Relaxed structures from a DFT study of gaseous B(SiMe3)Cl2; name: dichloro(trimethylsilyl)borane

They can include metastable forms and fragments. An ion may have rearranged or come apart. Learned potentials proposed many of the starting structures.

The neutral form of B(SiMe3)Cl2 (1 B, 3 C, 2 Cl, 9 H and 1 Si atoms, singlet), relaxed in ωB97X-D3(BJ):
16
pbc="F F F"
B -2.031 0.221 -0.127
C 0.37 -1.82 0.216
Si -0.026 -0.005 -0.027
C 0.767 0.648 -1.591
C 0.559 0.98 1.46
H 1.456 -1.971 0.326
H -0.122 -2.211 1.12
H 0.031 -2.424 -0.641
H 0.421 0.092 -2.477
H 1.865 0.559 -1.543
H 0.518 1.71 -1.745
H 1.649 0.88 1.583
H 0.329 2.051 1.348
H 0.08 0.624 2.386
Cl -2.788 1.322 -1.26
Cl -3.079 -0.656 0.972

The cation of B(SiMe3)Cl2 (1 B, 3 C, 2 Cl, 9 H and 1 Si atoms, charge +1, doublet), relaxed in ωB97X-D3(BJ):
16
pbc="F F F"
B -1.46 -0.348 1.531
C 0.889 -1.651 -0.423
Si 0.14 0.014 -0.18
C -0.899 0.661 -1.557
C 1.113 1.242 0.799
H 1.405 -2.012 0.478
H 1.638 -1.562 -1.231
H 0.148 -2.398 -0.744
H -1.661 -0.064 -1.881
H -1.384 1.613 -1.303
H -0.23 0.838 -2.42
H 1.964 1.551 0.163
H 0.533 2.144 1.04
H 1.533 0.812 1.72
Cl -1.059 -1.66 2.502
Cl -2.669 0.82 1.506

The anion of B(SiMe3)Cl2 (1 B, 3 C, 2 Cl, 9 H and 1 Si atoms, charge -1, doublet), relaxed in ωB97X-D3(BJ):
16
pbc="F F F"
B -1.558 -0.527 1.344
C 0.88 -1.594 -0.425
Si -0.14 -0.074 0.068
C -0.839 0.681 -1.524
C 1.147 1.193 0.681
H 1.307 -2.07 0.474
H 1.71 -1.327 -1.104
H 0.245 -2.343 -0.927
H -1.499 -0.037 -2.038
H -1.442 1.572 -1.284
H -0.036 0.981 -2.221
H 1.919 1.408 -0.081
H 0.651 2.142 0.948
H 1.651 0.816 1.587
Cl -1.123 -1.546 2.823
Cl -2.874 0.727 1.68

The neutral form of B(SiMe3)Cl (1 B, 3 C, 1 Cl, 9 H and 1 Si atoms, doublet), relaxed in ωB97X-D3(BJ):
15
pbc="F F F"
B -2.089 0.232 -0.763
C -0.245 -1.419 1.146
Si -0.224 0.049 -0.021
C 0.194 1.618 0.914
C 1.028 -0.236 -1.389
H 0.752 -1.56 1.596
H -0.511 -2.348 0.619
H -0.97 -1.269 1.96
H 1.202 1.544 1.355
H -0.525 1.795 1.729
H 0.18 2.497 0.251
H 0.788 -1.147 -1.96
H 1.042 0.609 -2.096
H 2.043 -0.35 -0.974
Cl -2.663 -0.016 -2.367

The cation of B(SiMe3)Cl (1 B, 3 C, 1 Cl, 9 H and 1 Si atoms, charge +1, singlet), relaxed in ωB97X-D3(BJ):
15
pbc="F F F"
B -1.836 0.149 -0.996
C -0.259 -1.463 1.101
Si -0.03 0.001 -0.015
C 0.118 1.631 0.861
C 1.185 -0.254 -1.394
H 0.678 -1.606 1.666
H -0.453 -2.391 0.542
H -1.066 -1.309 1.834
H 1.073 1.63 1.414
H -0.688 1.788 1.593
H 0.141 2.481 0.163
H 0.992 -1.18 -1.956
H 1.208 0.594 -2.095
H 2.19 -0.342 -0.947
Cl -3.254 0.271 -1.772

The anion of B(SiMe3)Cl (1 B, 3 C, 1 Cl, 9 H and 1 Si atoms, charge -1, triplet), relaxed in ωB97X-D3(BJ):
15
pbc="F F F"
B -2.152 -0.121 -0.897
C -0.156 -1.431 1.208
Si -0.377 -0.078 -0.107
C 0.094 1.549 0.777
C 1.071 -0.33 -1.327
H 0.855 -1.398 1.651
H -0.311 -2.43 0.767
H -0.894 -1.305 2.018
H 1.126 1.519 1.171
H -0.595 1.746 1.615
H 0.016 2.398 0.077
H 1 -1.318 -1.812
H 1.032 0.434 -2.123
H 2.054 -0.256 -0.825
Cl -2.764 1.021 -2.193
